Relaxed structures: F-43m ZnSe(110) on R3c BiFeO3(11-20)

2 cells of ZnSe(110) on 1 of BiFeO3(11-20), with [001] along [1-10-1]; the film is strained by −0.8% and −1.5% in the plane and +0.9% along its normal. The learned potential PET-MAD placed the film on the substrate, for up to three pairs of terminations. DFT then relaxed up to 6 Å on each side of the interface, with the rest of the substrate held and the rest of the film rigid, and the same atoms of each slab alone.

The strained slab of F-43m ZnSe(110) alone (20 Se and 20 Zn atoms), relaxed in r2SCAN+rVV10:
40
Lattice="5.5861 0 0 0.056 7.88 0 0 0 32" pbc="T T F"
Se 4.075 0.374 6.775
Se 4.103 4.313 6.775
Zn 5.227 2.336 7.419
Zn 5.254 6.275 7.42
Zn 2.852 0.37 8.872
Zn 2.88 4.31 8.873
Se 1.436 2.345 8.987
Se 1.464 6.286 8.987
Se 4.192 0.372 10.949
Se 4.221 4.313 10.95
Zn 0.045 2.335 10.998
Zn 0.073 6.275 10.998
Zn 2.839 0.363 12.982
Se 1.436 2.34 12.982
Zn 2.867 4.303 12.982
Se 1.464 6.28 12.982
Se 4.215 0.37 14.995
Zn 0.06 2.333 14.996
Se 4.243 4.31 14.995
Zn 0.088 6.273 14.996
Zn 2.839 0.363 17.009
Se 1.436 2.34 17.009
Zn 2.867 4.303 17.009
Se 1.464 6.28 17.009
Se 4.215 0.37 19.022
Zn 0.06 2.333 19.023
Se 4.243 4.31 19.022
Zn 0.088 6.273 19.023
Zn 2.827 0.356 21.006
Zn 2.855 4.296 21.006
Se 1.418 2.334 21.053
Se 1.446 6.274 21.053
Se 4.223 0.361 23.014
Se 4.251 4.301 23.014
Zn 0.079 2.324 23.131
Zn 0.107 6.264 23.131
Zn 2.429 0.35 24.579
Zn 2.457 4.29 24.579
Se 1.306 2.329 25.225
Se 1.334 6.269 25.225

The interface (14 Bi, 14 Fe, 42 O, 20 Se and 20 Zn atoms), relaxed in r2SCAN+rVV10:
110
Lattice="5.5861 0 0 0.056 7.88 0 0 0 51.84" pbc="T T F"
O 1.236 6.651 6.597
O 1.953 2.045 6.953
Bi 2.511 0.028 7.597
O 0.556 4.12 7.6
Bi 2.807 3.88 7.851
Fe 0.474 5.918 8.089
Fe 0.45 2.299 8.213
O 0.591 0.458 8.524
O 2.131 5.901 9.096
O 4.46 2.699 9.193
O 1.821 2.822 9.52
O 4.902 6.094 9.534
O 3.373 0.312 10.358
Bi 0.006 0.077 10.739
Fe 3.163 2.195 10.72
Fe 3.128 6.19 10.681
Bi 5.613 4.102 10.819
O 3.432 4.306 11.137
O 4.884 2.174 11.842
O 1.757 6.551 12.004
O 4.549 6.59 12.204
O 2.11 2.106 12.351
O 0.609 4.245 13.091
Bi 2.832 0.027 13.475
Fe 0.333 2.194 13.475
Bi 2.86 3.967 13.475
Fe 0.361 6.134 13.475
O 0.581 0.304 13.859
O 2.138 6.046 14.599
O 4.521 2.65 14.746
O 1.728 2.65 14.983
O 4.931 6.046 15.13
O 3.374 0.304 15.87
Bi 0.039 0.027 16.254
Fe 3.126 2.194 16.254
Bi 0.067 3.967 16.254
Fe 3.154 6.134 16.254
O 3.402 4.245 16.638
O 4.903 2.106 17.378
O 1.756 6.59 17.525
O 4.549 6.59 17.762
O 2.11 2.106 17.909
O 0.609 4.245 18.649
Bi 2.832 0.027 19.033
Fe 0.333 2.194 19.033
Bi 2.86 3.967 19.033
Fe 0.361 6.134 19.033
O 0.581 0.304 19.417
O 2.138 6.046 20.157
O 4.506 2.596 20.282
O 1.734 2.634 20.54
O 4.923 6.084 20.685
O 3.394 0.321 21.379
Bi 0.016 0.121 21.722
Bi 0.041 3.996 21.749
Fe 3.117 2.217 21.844
Fe 3.163 6.141 21.797
O 3.399 4.256 22.176
O 4.912 2.113 22.947
O 1.769 6.723 23.024
O 4.514 6.648 23.342
O 2.143 1.912 23.455
O 0.659 4.269 23.953
Fe 0.42 6.13 24.421
Fe 0.516 2.149 24.45
Bi 2.91 7.806 24.65
Bi 2.819 4.074 24.808
O 0.625 0.285 25.068
O 2.006 5.947 25.526
O 1.461 2.909 25.947
Se 4.684 5.806 26.912
Zn 0.203 0.11 27.021
Se 4.255 1.976 26.976
Zn 0.332 3.743 27.275
Zn 3.176 5.925 28.861
Se 1.733 7.878 28.935
Zn 3.07 1.971 29.075
Se 1.759 3.979 29.16
Se 4.518 1.961 31.024
Se 4.479 5.948 30.968
Zn 0.387 7.854 30.99
Zn 0.281 3.98 31.069
Se 1.686 0.013 33.023
Zn 3.117 1.976 33.023
Se 1.714 3.953 33.023
Zn 3.145 5.916 33.023
Zn 0.31 0.006 35.036
Se 4.493 1.983 35.036
Zn 0.338 3.946 35.036
Se 4.521 5.923 35.036
Se 1.686 0.013 37.05
Zn 3.117 1.976 37.05
Se 1.714 3.953 37.05
Zn 3.145 5.916 37.05
Zn 0.31 0.006 39.063
Se 4.493 1.983 39.063
Zn 0.338 3.946 39.063
Se 4.521 5.923 39.063
Zn 3.105 1.969 41.047
Zn 3.133 5.909 41.047
Se 1.668 0.007 41.094
Se 1.696 3.947 41.094
Se 4.501 1.974 43.054
Se 4.529 5.914 43.054
Zn 0.357 3.938 43.172
Zn 0.385 7.877 43.172
Zn 2.707 1.963 44.619
Zn 2.735 5.903 44.619
Se 1.557 0.002 45.266
Se 1.585 3.942 45.266

The interface (14 Bi, 14 Fe, 42 O, 20 Se and 20 Zn atoms), relaxed in r2SCAN+rVV10:
110
Lattice="5.5861 0 0 0.056 7.88 0 0 0 53.76" pbc="T T F"
O 1.522 2.334 7.397
O 3.666 6.381 7.556
O 0.535 4.787 7.872
Bi 2.455 4.112 8.244
Fe 5.257 6.23 8.458
Bi 2.62 0.006 8.687
O 0.269 0.144 8.678
Fe 0.297 2.053 8.684
O 4.515 2.692 9.723
O 2.014 6.145 9.821
O 1.663 2.656 10.047
O 4.798 6.052 10.286
O 3.372 0.372 10.924
Fe 3.112 2.246 11.275
Bi 0.065 3.957 11.302
Fe 3.115 6.069 11.329
Bi 0.062 7.845 11.341
O 3.373 4.194 11.691
O 4.91 2.113 12.423
O 1.757 6.564 12.624
O 4.549 6.59 12.806
O 2.11 2.106 12.952
O 0.609 4.245 13.693
Bi 2.832 0.027 14.077
Fe 0.333 2.194 14.077
Bi 2.86 3.967 14.077
Fe 0.361 6.134 14.077
O 0.581 0.304 14.46
O 2.138 6.046 15.201
O 4.521 2.65 15.348
O 1.728 2.65 15.585
O 4.931 6.046 15.731
O 3.374 0.304 16.472
Bi 0.039 0.027 16.856
Fe 3.126 2.194 16.856
Bi 0.067 3.967 16.856
Fe 3.154 6.134 16.856
O 3.402 4.245 17.239
O 4.903 2.106 17.98
O 1.756 6.59 18.127
O 4.549 6.59 18.364
O 2.11 2.106 18.51
O 0.609 4.245 19.251
Bi 2.832 0.027 19.635
Fe 0.333 2.194 19.635
Bi 2.86 3.967 19.635
Fe 0.361 6.134 19.635
O 0.581 0.304 20.018
O 2.138 6.046 20.759
O 4.504 2.726 20.863
O 1.753 2.653 21.129
O 4.89 5.999 21.284
O 3.358 0.287 21.987
Bi 0.07 3.991 22.283
Bi 0.017 0.007 22.378
Fe 3.113 2.165 22.445
Fe 3.12 6.185 22.52
O 3.483 4.255 22.93
O 4.968 2.03 23.307
O 1.633 6.36 23.648
O 2.014 2.247 24.032
O 4.5 6.801 24.019
O 5.521 4.225 24.935
Fe 0.276 2.359 25
Fe 0.356 6.051 24.959
Bi 3.161 3.887 25.224
O 4.146 2.123 25.829
Bi 2.704 0.383 25.98
O 1.078 6.693 26.517
O 1.305 1.936 26.574
Zn 0.059 2.285 28.084
Se 4.306 4.337 28.051
Zn 0.145 6.283 28.165
Se 4.17 0.326 28.32
Se 1.435 2.374 30.123
Zn 2.947 4.299 30.064
Se 1.486 6.25 30.171
Zn 2.759 0.373 30.29
Zn 0.079 2.364 32.145
Se 4.228 4.307 32.146
Se 4.249 0.38 32.192
Zn 0.082 6.248 32.161
Zn 2.841 0.367 34.172
Se 1.438 2.344 34.172
Zn 2.869 4.307 34.172
Se 1.466 6.284 34.172
Se 4.217 0.374 36.185
Zn 0.062 2.337 36.185
Se 4.245 4.314 36.185
Zn 0.09 6.277 36.185
Zn 2.841 0.367 38.199
Se 1.438 2.344 38.198
Zn 2.869 4.307 38.199
Se 1.466 6.284 38.198
Se 4.217 0.374 40.212
Zn 0.062 2.337 40.212
Se 4.245 4.314 40.212
Zn 0.09 6.277 40.212
Zn 2.829 0.36 42.196
Se 1.42 2.338 42.243
Zn 2.857 4.3 42.196
Se 1.448 6.278 42.243
Se 4.225 0.365 44.203
Se 4.253 4.305 44.203
Zn 0.081 2.329 44.32
Zn 0.109 6.268 44.32
Zn 2.431 0.354 45.768
Zn 2.459 4.294 45.768
Se 1.308 2.333 46.414
Se 1.336 6.273 46.414
